Relaxed structures from a DFT study of a vacancy of N in BN (F-43m)

They can include metastable forms, forms that only their symmetry keeps from distorting, and reference structures, such as a clean host or a free molecule. Many lattices were held, and may come from another functional. Learned potentials proposed many of the starting structures, and made any amorphous part.

A supercell with the defect (108 B and 107 N atoms, charge +2, net moment 1 μB), relaxed in HSE06:
215
Lattice="0 10.8294 0 -10.8294 0 0 0 0 10.8294" pbc="T T T"
B -3.616 0.002 0.002
B -5.414 1.805 -0.001
B -1.829 1.829 0.017
B -7.219 3.611 -0.001
B -3.613 3.613 0.003
B -0.002 3.616 0.002
B -9.023 5.408 0.002
B -5.411 5.411 0.003
B -1.805 5.414 -0.001
B -7.196 7.196 0.017
B -3.61 7.22 -0.001
B -5.408 9.023 0.002
B -0.141 0.141 0.14
B -8.883 8.883 0.141
N -9.93 0.892 0.892
N -6.323 0.897 0.897
N -2.711 0.906 0.905
N -8.127 2.701 0.897
N -4.515 2.707 0.902
N -0.906 2.711 0.905
N -9.927 4.512 0.902
N -6.317 4.51 0.902
N -2.707 4.515 0.902
N -8.119 6.313 0.905
N -4.51 6.317 0.902
N -0.897 6.323 0.897
N -9.924 8.132 0.892
N -6.313 8.119 0.905
N -2.701 8.127 0.897
N -8.132 9.924 0.892
N -4.512 9.927 0.902
N -0.892 9.931 0.892
B -5.414 0 1.805
B -1.829 0.018 1.828
B -7.221 1.804 1.803
B -3.618 1.811 1.811
B -0.018 1.829 1.828
B -9.024 3.611 1.805
B -5.415 3.609 1.806
B -1.811 3.618 1.811
B -7.213 5.407 1.811
B -3.609 5.415 1.806
B 0 5.414 1.805
B -9.007 7.196 1.828
B -5.406 7.213 1.811
B -1.803 7.221 1.803
B -10.823 9.031 1.816
B -7.196 9.007 1.828
B -3.61 9.025 1.805
B -9.03 10.823 1.816
N -8.127 0.897 2.701
N -4.515 0.902 2.707
N -0.906 0.906 2.711
N -9.928 2.707 2.707
N -6.32 2.705 2.704
N -2.709 2.709 2.709
N -8.122 4.51 2.707
N -4.512 4.512 2.707
N -0.902 4.515 2.707
N -9.926 6.317 2.707
N -6.315 6.315 2.709
N -2.705 6.32 2.704
N -8.119 8.119 2.711
N -4.51 8.122 2.707
N -0.897 8.127 2.701
N -9.927 9.927 2.707
N -6.317 9.926 2.707
N -2.707 9.928 2.707
B -7.219 0 3.61
B -3.613 0.003 3.613
B -0.002 0.002 3.616
B -9.024 1.805 3.61
B -5.415 1.807 3.609
B -1.811 1.811 3.617
B -7.218 3.609 3.609
B -3.612 3.612 3.611
B -0.003 3.613 3.613
B -9.021 5.411 3.613
B -5.412 5.413 3.611
B -1.807 5.415 3.609
B -7.213 7.213 3.617
B -3.609 7.218 3.609
B 0 7.22 3.61
B -9.023 9.023 3.616
B -5.411 9.022 3.613
B -1.805 9.025 3.61
N -9.927 0.902 4.512
N -6.317 0.902 4.509
N -2.707 0.902 4.514
N -8.122 2.707 4.509
N -4.512 2.707 4.512
N -0.902 2.707 4.514
N -9.927 4.512 4.512
N -6.317 4.512 4.512
N -2.707 4.512 4.512
N -8.122 6.317 4.514
N -4.512 6.317 4.512
N -0.902 6.317 4.509
N -9.927 8.122 4.512
N -6.317 8.122 4.515
N -2.707 8.122 4.509
N -8.122 9.927 4.512
N -4.512 9.927 4.512
N -0.902 9.927 4.512
B -9.022 0.002 5.407
B -5.411 0.003 5.411
B -1.805 0 5.414
B -7.213 1.812 5.406
B -3.609 1.807 5.415
B 0 1.805 5.414
B -9.021 3.614 5.411
B -5.412 3.612 5.412
B -1.806 3.609 5.415
B -7.218 5.415 5.415
B -3.612 5.413 5.412
B -0.003 5.411 5.411
B -9.024 7.22 5.414
B -5.415 7.218 5.415
B -1.811 7.213 5.406
B -7.219 9.025 5.414
B -3.613 9.022 5.411
B -0.002 9.023 5.408
N -8.119 0.906 6.313
N -4.51 0.902 6.317
N -0.897 0.897 6.323
N -9.925 2.707 6.317
N -6.315 2.709 6.315
N -2.705 2.705 6.319
N -8.122 4.515 6.317
N -4.512 4.512 6.317
N -0.902 4.51 6.317
N -9.928 6.317 6.317
N -6.32 6.32 6.32
N -2.709 6.315 6.315
N -8.127 8.127 6.323
N -4.515 8.122 6.317
N -0.906 8.119 6.313
N -9.927 9.927 6.316
N -6.317 9.928 6.317
N -2.707 9.926 6.317
B -7.195 0.018 7.195
B -3.61 0 7.219
B -9.007 1.829 7.195
B -5.406 1.812 7.213
B -1.803 1.804 7.221
B -7.213 3.618 7.213
B -3.609 3.609 7.217
B 0 3.611 7.219
B -9.024 5.414 7.219
B -5.415 5.415 7.217
B -1.811 5.407 7.213
B -7.221 7.221 7.221
B -3.618 7.213 7.213
B -0.018 7.196 7.195
B -9.03 9.031 7.207
B -5.414 9.025 7.219
B -1.829 9.007 7.195
B -10.823 10.823 7.207
N -9.923 0.892 8.133
N -6.313 0.906 8.118
N -2.701 0.897 8.127
N -8.119 2.711 8.118
N -4.51 2.707 8.122
N -0.897 2.701 8.127
N -9.927 4.512 8.122
N -6.317 4.515 8.122
N -2.707 4.51 8.122
N -8.127 6.323 8.127
N -4.515 6.317 8.122
N -0.906 6.313 8.118
N -9.93 8.132 8.132
N -6.323 8.127 8.127
N -2.711 8.119 8.118
N -8.133 9.931 8.133
N -4.512 9.927 8.122
N -0.892 9.924 8.132
B -8.882 0.142 8.882
B -0.14 8.884 8.883
B -5.408 0.002 9.022
B -10.823 1.817 9.03
B -7.195 1.829 9.006
B -3.61 1.805 9.024
B -9.023 3.617 9.022
B -5.411 3.614 9.021
B -1.805 3.611 9.024
B -7.219 5.414 9.024
B -3.613 5.411 9.021
B -0.002 5.408 9.022
B -9.03 7.208 9.03
B -5.414 7.22 9.024
B -1.829 7.196 9.007
B -7.207 9.031 9.03
B -3.616 9.023 9.022
B -1.816 10.823 9.03
N -8.133 0.892 9.923
N -4.512 0.902 9.927
N -0.892 0.892 9.93
N -9.927 2.708 9.927
N -6.317 2.707 9.925
N -2.707 2.707 9.928
N -8.122 4.512 9.927
N -4.512 4.512 9.927
N -0.902 4.512 9.927
N -9.927 6.316 9.927
N -6.317 6.317 9.928
N -2.707 6.317 9.925
N -8.132 8.132 9.93
N -4.512 8.122 9.927
N -0.892 8.132 9.924
N -6.317 9.927 9.927
N -2.708 9.927 9.927
B -9.031 1.817 10.823
B -10.823 7.208 10.823
B -1.817 9.031 10.823
B -7.207 10.823 10.823
